Relaxed structures: amorphous Hf85Nb8Ta7 oxide

A learned potential made each cell by melting and quenching, and DFT then relaxed it at 0 K.

A cell of the glass, with its volume free (Hf28Nb2O66Ta2), relaxed in r2SCAN+rVV10:
98
Lattice="10.5427 0 0 0 10.5427 0 0 0 10.5427" pbc="T T T"
O 7.869 8.113 0.042
O 5.172 7.336 0.112
Hf 8.621 2.405 0.406
Hf 2.299 0.568 0.646
Hf 3.423 5.933 0.764
O 0.57 9.971 0.75
Hf 0.056 5.702 0.907
Hf 7.032 6.336 0.861
O 6.122 10.434 0.891
O 3.965 1.795 1.018
O 8.778 0.406 1.207
O 6.531 2.381 1.226
O 3.387 9.393 1.166
O 1.626 6.817 1.519
O 0.952 1.901 1.598
Hf 5.238 8.808 1.598
O 5.468 5.036 1.724
O 8.636 5.493 1.667
O 3.014 4.226 1.941
Hf 4.779 3.091 2.414
O 8.765 2.619 2.496
O 3.943 7.176 2.471
O 6.481 7.41 2.472
Hf 10.365 0.244 2.637
Hf 7.16 0.779 2.606
O 0.291 4.618 2.669
Hf 2.187 8.406 2.664
O 1.958 10.482 2.778
Hf 1.653 3.164 3.019
O 0.123 8.757 3.03
O 6.109 9.732 3.349
Hf 8.932 4.425 3.471
O 3.295 2.04 3.625
O 6.072 2.09 3.724
Hf 5.32 6.106 3.724
O 8.668 7.434 3.657
O 8.591 10.465 3.695
O 0.639 1.491 4.185
O 7.051 4.797 4.167
O 1.601 7.123 4.233
O 4.569 4.178 4.278
O 3.468 9.184 4.373
Nb 7.386 8.657 4.468
Ta 10.293 7.636 4.647
Hf 2.587 0.441 4.723
O 9.904 5.725 4.986
O 6.294 7.275 4.999
O 1.628 3.753 5.093
O 3.837 6.404 5.109
O 9.141 3.346 5.207
Hf 6.244 3.29 5.379
O 1.204 9.54 5.373
O 9.171 8.832 5.617
Hf 2.662 7.915 5.829
Hf 0.217 2.354 5.965
Hf 3.188 4.723 6.02
O 6.799 9.469 6.095
O 3.929 0.896 6.443
O 6.556 1.567 6.405
O 9.403 0.894 6.564
O 4.891 4.014 6.729
Hf 9.208 4.995 6.748
O 0.683 7.663 6.701
O 1.503 1.006 6.837
Hf 10.425 9.744 7.003
O 7.429 3.908 7.093
O 8.391 6.671 7.089
Hf 5.5 10.263 7.223
O 3.836 8.769 7.27
O 2.849 6.366 7.394
O 2.32 3.469 7.596
O 9.888 3.124 7.723
O 5.748 6.369 7.725
Hf 8.033 1.837 7.783
O 0.226 5.39 8.003
Nb 3.065 1.658 8.073
O 8.778 9.135 8.272
Hf 5.868 4.427 8.549
Hf 7.473 7.571 8.546
Ta 4.374 7.347 8.626
O 5.794 8.726 8.644
O 6.605 0.565 8.678
Hf 1.082 7.154 8.696
O 4.594 2.691 8.826
O 0.685 9.246 8.787
Hf 0.835 3.696 9.061
O 3.803 0.354 9.287
O 9.169 1.08 9.446
O 1.704 1.826 9.511
O 7.171 2.909 9.485
O 4.328 5.306 9.542
O 7.29 5.658 9.538
O 2.795 7.466 9.758
O 10.208 7.219 10.146
Hf 9.474 9.523 10.149
Hf 5.552 1.432 10.184
O 1.638 5.158 10.192
O 9.942 3.852 10.512

A cell of the glass, with its volume free (Hf27Nb3O69Ta3), relaxed in r2SCAN+rVV10:
102
Lattice="10.763 0 0 0 10.763 0 0 0 10.763" pbc="T T T"
Hf 8.703 9.03 0.036
Hf 10.24 1.741 0.135
O 2.859 3.588 0.14
O 1.442 0.973 0.212
Hf 5.953 6.317 0.342
O 6.721 9.891 0.284
O 5.345 4.295 0.583
O 4.42 10.645 0.612
O 8.195 4.299 0.686
O 7.668 7.108 0.914
O 9.342 0.14 0.958
O 7.081 2.045 1.108
O 2.77 5.807 1.498
O 10.326 5.893 1.605
Hf 5.875 0.608 1.805
Nb 3.838 4.309 1.816
O 4.247 2.142 1.856
O 10.161 2.56 1.982
O 9.389 8.668 2.037
O 5.326 5.971 2.287
Hf 8.189 3.129 2.393
O 2.04 3.724 2.65
Hf 8.816 6.852 2.646
Hf 1.228 5.696 2.835
Hf 9.297 10.547 2.917
O 7.238 10.254 2.953
O 7.845 4.978 3.201
O 1.544 7.737 3.157
O 4.376 8.396 3.194
O 4.97 0.249 3.64
O 0.409 0.345 3.578
Hf 0.773 2.417 3.614
O 6.565 2.502 3.573
O 4.592 4.121 3.72
O 8.872 1.713 3.917
O 7.23 7.397 3.907
O 0.003 4.278 4.025
Ta 6.088 5.476 3.991
Hf 5.939 9.219 4.154
O 2.727 5.944 4.347
Ta 2.969 7.881 4.338
Hf 4.605 2.102 4.437
O 9.915 6.613 4.383
O 2.585 1.936 4.561
O 9.481 9.495 4.655
O 5.084 6.624 5.116
O 1.915 9.382 5.33
Hf 7.643 2.411 5.39
O 6.606 4.319 5.505
O 0.288 1.912 5.635
Hf 0.218 10.555 5.567
Hf 8.99 7.809 5.742
O 4.523 9.1 5.686
O 5.971 1.5 5.909
O 1.876 4.307 5.877
Hf 10.662 4.84 5.947
O 7.086 9.09 5.951
O 8.928 3.821 6.301
Ta 3.471 5.414 6.335
O 4.096 3.276 6.35
O 2.968 7.294 6.357
O 3.697 0.708 6.626
Hf 2.111 2.311 6.609
O 7.606 6.749 6.742
O 8.598 1.157 6.814
O 10.402 6.606 6.865
Hf 5.69 7.751 6.999
Nb 3.078 9.663 7.003
O 9.794 9.141 7.11
O 1.429 0.253 7.197
O 5.217 5.789 7.379
Hf 7.151 4.97 7.501
O 0.505 3.603 7.679
Hf 7.751 10.207 7.681
Hf 4.971 1.882 7.79
O 6.731 3.01 7.985
Hf 9.466 2.628 8.052
O 2.832 5.281 8.07
O 4.313 8.698 8.153
O 1.728 8.798 8.159
O 5.953 0.152 8.343
O 2.824 2.442 8.584
Hf 0.095 7.685 8.576
O 6.721 8.541 8.619
O 8.849 4.566 8.685
O 10.731 1.292 8.912
O 3.337 10.661 9.225
Hf 1.729 4.215 9.336
O 8.689 10.284 9.296
Hf 1.238 10.542 9.268
O 6.607 5.319 9.486
O 0.69 6.009 9.541
O 9.184 7.296 9.657
O 5.16 2.139 9.826
O 8.552 2.192 9.784
Nb 5.181 9.575 9.825
O 0.085 9.15 10.09
Hf 6.838 3.287 10.154
O 0.015 3.681 10.345
Hf 9.601 5.409 10.421
O 4.863 7.87 10.549
Hf 3.399 1.617 10.734

A cell of the glass, with its volume free (Hf28Nb2O66Ta2), relaxed in r2SCAN+rVV10:
98
Lattice="10.6681 0 0 0 10.6681 0 0 0 10.6681" pbc="T T T"
O 4.375 6.491 0.318
O 5.822 3.326 0.383
O 3.16 4.171 0.428
Hf 8.313 9.891 0.469
O 4.867 8.957 0.727
O 9.843 8.386 0.774
O 2.052 1.317 0.896
O 9.167 5.482 0.92
O 1.189 6.182 0.875
Hf 7.634 4.199 1
Hf 3.462 10.461 1.009
O 6.835 0.505 1.13
O 8.971 2.559 1.442
O 7.429 8.152 1.44
Hf 0.243 1.806 1.709
O 1.585 9.612 1.722
Hf 5.547 7.381 1.849
O 9.355 0.156 2.101
Hf 2.555 5.324 2.05
O 6.326 5.461 2.171
Hf 9.063 7.093 2.184
O 1.21 3.454 2.504
Hf 7.787 1.42 2.774
O 3.643 6.946 2.808
O 3.885 10.502 2.897
O 5.799 2.032 3.017
O 0.018 7.81 3.137
O 7.745 3.623 3.214
O 3.797 4.051 3.282
O 0.867 1.063 3.645
Hf 0.828 9.598 3.577
Hf 5.764 4.028 3.692
O 9.538 5.567 3.68
O 5.668 8.209 3.694
O 7.006 10.454 3.824
O 8.217 7.709 4.028
O 1.728 5.382 4.055
Hf 4.94 0.692 4.274
Hf 2.162 3.207 4.297
Hf 3.905 7.834 4.642
O 8.611 1.827 4.743
O 9.87 9.941 4.669
Hf 0.309 6.563 4.756
Hf 9.168 3.963 4.856
O 1.824 8.283 4.898
Nb 7.248 8.919 4.921
O 3.473 1.843 4.993
O 6.202 5.366 5.113
O 0.303 2.928 5.366
O 3.935 9.767 5.353
O 5.818 2.686 5.48
Hf 10.387 0.941 5.574
O 3.891 6.358 5.913
O 6.184 0.119 6.095
O 10.359 5.147 6.104
O 5.742 8.149 6.172
O 2.697 3.843 6.281
O 1.196 0.007 6.479
O 8.093 3.742 6.535
O 10.539 7.655 6.48
Hf 7.378 1.804 6.567
O 8.211 9.019 6.58
Ta 5.625 6.185 6.734
Hf 4.308 2.726 6.92
Hf 1.417 8.861 6.994
Ta 4.743 9.944 7.161
O 9.273 1.315 7.307
Hf 0.954 4.016 7.337
O 7.537 6.576 7.366
O 3.847 0.857 7.505
O 5.857 4.496 7.73
O 3.301 8.632 7.671
Nb 9.018 7.901 7.939
O 6.136 1.928 8.09
O 1.202 2.268 8.425
Hf 8.005 4.808 8.397
O 9.88 3.876 8.484
O 4.69 6.498 8.491
O 0.242 8.75 8.649
O 3.848 3.404 8.772
O 1.512 5.244 8.76
O 5.517 9.408 8.808
O 9.453 6.25 8.972
Hf 9.694 1.936 9.261
O 8.317 8.767 9.346
Hf 4.216 8.11 9.617
O 8.077 0.649 9.652
O 8.012 3.134 9.782
Hf 4.891 4.854 9.835
Hf 2.497 2.574 10.048
O 6.887 5.407 10.04
Hf 6.265 1.607 10.109
O 2.632 9.258 10.099
Hf 0.126 5.186 10.201
O 4.255 1.161 10.37
O 10.487 0.401 10.471
Hf 0.676 9.29 10.576
O 0.405 3.15 10.665

A cell of the glass, with its volume free (Hf27Nb4O69Ta2), relaxed in r2SCAN+rVV10:
102
Lattice="10.8948 0 0 0 10.8948 0 0 0 10.8948" pbc="T T T"
O 6.467 1.988 0.218
O 1.65 6.553 0.21
Hf 4.541 9.257 0.194
Hf 9.722 9.133 0.331
Hf 10.345 3.249 0.566
O 8.769 4.664 0.81
O 5.374 7.473 0.855
O 5.734 4.612 1.081
O 2.959 8.829 1.143
Hf 7.599 0.6 1.251
O 1.216 2.298 1.307
O 6.147 10.02 1.296
O 9.147 1.945 1.68
O 8.861 7.31 1.739
Hf 7.025 8.122 1.727
O 0.275 8.619 1.677
O 2.58 0.311 1.989
Hf 1.954 7.373 1.996
O 8.788 9.82 2.079
O 10.862 4.189 2.279
O 2.791 5.278 2.347
Nb 4.746 5.4 2.408
Hf 9.394 5.607 2.543
Nb 1.625 1.49 2.943
O 0.409 6.401 3.11
O 6.323 6.425 3.113
O 10.877 0.479 3.213
O 3.912 7.198 3.209
O 7.368 0.926 3.3
O 8.255 3.972 3.267
Hf 10.451 9.421 3.336
O 2.714 2.954 3.597
O 6.606 8.825 3.671
Hf 9.056 2.154 3.811
O 5.169 4.176 3.787
Hf 1.311 4.689 3.842
O 1.513 8.803 3.889
O 4.224 9.779 4.147
O 0.235 2.87 4.441
O 8.631 6.099 4.395
Hf 6.095 10.717 4.425
Nb 5.245 7.682 4.481
O 2.258 0.714 4.823
Hf 7.076 4.689 4.794
O 9.623 8.636 4.989
Ta 2.619 9.702 5.11
O 2.902 4.916 5.204
O 5.195 1.405 5.273
O 7.774 2.8 5.328
Hf 3.903 3.016 5.306
O 9.692 0.871 5.384
O 0.503 5.899 5.629
O 5.828 6.324 5.611
O 3.408 7.776 5.756
O 7.357 10.745 5.896
Hf 0.64 1.456 6.018
Hf 9.532 6.763 6.005
O 5.632 8.94 6.09
O 0.623 10.123 6.098
O 5.482 3.802 6.359
Hf 2.321 6.19 6.594
Hf 9.197 10.085 6.558
O 2.404 2.678 6.666
O 8.01 5.246 6.657
Hf 6.873 1.707 6.858
O 3.004 9.855 7.013
O 8.596 8.206 7.225
O 10.597 2.999 7.318
Nb 4.849 8.014 7.534
O 4.159 6.187 7.688
O 8.549 0.811 7.784
Hf 6.059 5.046 7.86
O 1.402 7.723 7.907
O 0.957 0.893 7.976
O 7.374 3.266 8.037
O 9.921 6.079 7.984
Ta 1.348 9.706 8.029
O 5.416 1.178 8.109
Hf 9.198 4.129 8.213
O 1.884 5.053 8.196
O 6.401 7.13 8.193
O 10.266 9.843 8.385
Hf 1.461 3.093 8.505
Hf 8.328 7.284 9.016
O 4.616 8.904 9.096
Hf 9.852 0.832 9.333
O 7.727 5.353 9.362
Hf 0.728 6.325 9.436
O 5.409 3.952 9.453
O 2.171 9.982 9.629
O 2.886 2.343 9.731
O 10.854 4.453 9.742
Hf 4.862 1.933 9.761
O 8.907 2.755 9.922
O 0.439 2.066 10.012
O 10.156 7.592 9.994
O 8.526 10.817 10.518
O 7.773 8.363 10.58
Hf 7.172 3.889 10.722
O 4.104 0.382 10.802
Hf 1.99 0.717 10.892
O 0.104 10.691 10.873

A cell of the glass, with its volume free (Hf28Nb2O66Ta2), relaxed in r2SCAN+rVV10:
98
Lattice="10.6088 0 0 0 10.6088 0 0 0 10.6088" pbc="T T T"
O 2.858 3.033 0.007
Hf 3.801 4.983 0.084
O 10.462 1.602 0.298
O 6.031 9.122 0.302
O 7.941 2.113 0.63
O 9.667 4.04 0.695
O 6.946 5.093 0.71
O 10.493 6.697 0.783
O 0.616 9.069 0.823
O 2.51 5.919 1.183
Hf 6.892 7.199 1.157
Hf 7.143 10.591 1.223
O 5.513 1.521 1.287
O 3.432 8.524 1.525
Hf 3.637 2.066 1.649
Hf 6.629 3.327 1.712
O 4.646 4.109 1.747
O 2.158 0.712 1.773
Hf 1.562 7.533 1.801
O 8.028 8.925 1.997
Hf 9.613 2.313 2.244
Hf 9.752 5.452 2.207
O 8.192 6.586 2.669
O 8.209 3.895 2.848
O 5.768 7.472 2.756
O 7.905 1.096 2.908
O 5.875 9.983 2.881
O 10.38 0.565 2.982
O 0.196 3.85 2.974
O 0.509 6.621 3.314
Hf 4.276 8.688 3.421
O 3.417 2.745 3.477
Hf 1.622 0.066 3.676
O 6.038 2.683 3.692
O 2.109 8.631 3.676
Hf 4.211 4.718 3.81
O 3.667 6.725 3.928
Hf 7.429 8.197 3.856
O 3.779 0.189 4.062
Hf 6.113 0.753 4.33
O 2.124 4.829 4.397
O 6.124 5.171 4.394
O 9.48 2.542 4.563
O 1.381 1.783 4.698
Hf 9.304 0.573 4.827
O 7.69 10.009 4.798
Hf 7.478 3.795 4.873
Hf 1.878 6.783 4.898
Hf 0.444 3.847 5.093
O 0.324 9.932 5.134
O 8.811 7.597 5.151
O 5.603 8.424 5.188
Hf 3.197 2.063 5.544
O 4.218 3.825 5.595
O 9.058 4.788 5.648
O 7.508 1.751 5.736
O 5.155 1.085 6.22
O 0.602 5.797 6.262
O 2.717 0.219 6.554
O 1.675 3.214 6.619
O 3.091 6.159 6.595
Hf 9.304 6.588 6.691
O 1.553 8.16 6.736
O 9.791 0.54 6.943
O 6.367 3.788 6.958
Hf 5.978 8.151 7.086
Hf 0.944 10.081 7.07
Hf 4.351 4.674 7.394
Nb 6.52 1.977 7.451
O 7.468 6.718 7.482
O 7 9.923 7.533
O 3.74 2.568 7.749
O 9.253 8.545 7.756
O 5.191 6.449 7.921
Ta 1.804 6.681 7.995
O 4.579 9.127 8.207
Hf 3.877 0.479 8.274
Nb 8.652 10.239 8.279
O 8.159 1.685 8.516
Hf 1.886 3.021 8.644
O 10.574 3.306 8.647
O 10.59 6.644 8.618
O 1.755 1.018 8.691
O 2.66 4.983 8.808
O 5.624 1.222 8.907
O 8.158 4.331 8.952
O 0.324 9.663 9.036
Hf 6.741 5.679 9.196
O 5.208 4.299 9.299
O 2.531 7.617 9.422
Ta 9.152 3.014 9.797
O 8.016 7.196 10.04
Hf 9.871 8.054 10.018
O 3.334 10.443 10.149
O 8.561 9.968 10.162
Hf 4.228 8.579 10.268
Hf 1.233 0.185 10.578
O 5.122 6.677 10.562

A cell of the glass, with its volume free (Hf27Nb3O69Ta3), relaxed in r2SCAN+rVV10:
102
Lattice="10.8146 0 0 0 10.8146 0 0 0 10.8146" pbc="T T T"
O 10.266 0.45 0.037
O 2.582 3.49 0.083
Hf 0.981 7.064 0.16
O 5.602 3.783 0.394
O 8.042 9.15 0.528
O 2.47 8.342 0.654
O 7.47 6.571 1.021
O 10.603 8.887 1.015
O 2.288 0.234 1.083
Hf 5.655 5.478 1.348
O 10.023 6.498 1.321
Hf 9.111 2.13 1.392
O 4.186 1.905 1.578
O 6.419 0.18 1.768
O 4.215 9.605 1.939
Hf 0.472 10.718 1.877
Hf 2.688 3.322 2.041
Hf 8.88 8.058 2.01
O 0.144 1.915 2.089
O 9.101 4.188 2.07
O 1.528 6.529 2.12
O 9.072 0.032 2.345
O 3.948 4.69 2.467
O 4.781 7.012 2.459
Hf 3.002 7.952 2.577
Ta 3.714 0.453 2.662
O 7.836 2.146 3.106
O 1.135 3.985 3.092
Hf 10.73 5.583 3.075
Nb 7.456 0.107 3.291
O 6.317 4.91 3.262
O 2.014 9.628 3.353
O 2.49 1.744 3.509
O 7.678 8.915 3.508
O 10.276 8.144 3.706
O 8.767 6.128 3.789
O 5.163 0.674 3.933
Hf 7.969 4.059 3.895
O 0.133 0.339 4.073
Hf 4.655 5.772 4.169
Hf 0.608 2.272 4.258
O 2.972 6.933 4.375
O 9.885 3.622 4.688
O 0.464 5.684 5.012
Hf 0.638 9.409 5.007
Hf 8.655 7.791 5.132
O 7.351 0.395 5.244
O 5.84 7.041 5.234
O 3.565 4.576 5.38
O 4.512 9.659 5.561
Ta 5.368 0.775 5.898
O 7.857 4.417 5.905
O 9.613 9.486 5.88
O 5.881 2.643 6.022
O 1.115 2.37 6.129
Hf 2.13 6.051 6.099
O 1.18 7.871 6.344
Ta 9.901 4.815 6.362
O 7.352 8.716 6.362
O 3.687 1.438 6.538
Nb 5.461 8.374 6.483
O 9.222 6.531 6.581
O 1.59 10.362 6.56
Hf 4.268 3.499 7.047
O 3.641 7.411 6.955
Hf 8.177 10.515 7.12
O 0.699 5.085 7.403
O 5.989 10.553 7.363
Hf 1.886 1.283 7.647
O 5.509 5.057 7.555
O 8.001 1.659 7.763
Hf 7.194 3.789 7.785
O 3.015 5.044 7.797
O 9.364 3.712 7.852
Hf 2.026 8.872 7.925
O 6.024 7.612 8.295
O 9.957 10.791 8.294
O 3.087 2.741 8.589
O 5.596 2.784 8.631
Hf 4.25 6.425 8.741
O 0.667 2.417 8.843
O 7.806 9.663 9.035
O 2.402 10.618 9.033
Hf 9.554 1.892 9.098
O 3.591 8.402 9.115
Hf 1.596 4.316 9.166
O 0.611 8.385 9.293
O 7.622 4.984 9.38
O 8.874 7.376 9.784
Hf 9.753 9.459 9.906
O 2.535 6.074 9.969
Nb 6.964 7.671 10.011
O 0.114 5.399 10.068
O 4.877 0.586 10.233
Hf 4.43 2.544 10.246
O 5.394 6.427 10.399
O 7.952 1.463 10.57
O 9.6 3.285 10.615
O 5.634 8.969 10.605
Hf 3.593 9.774 10.585
Hf 6.739 10.713 10.609
Hf 9.025 5.222 10.755
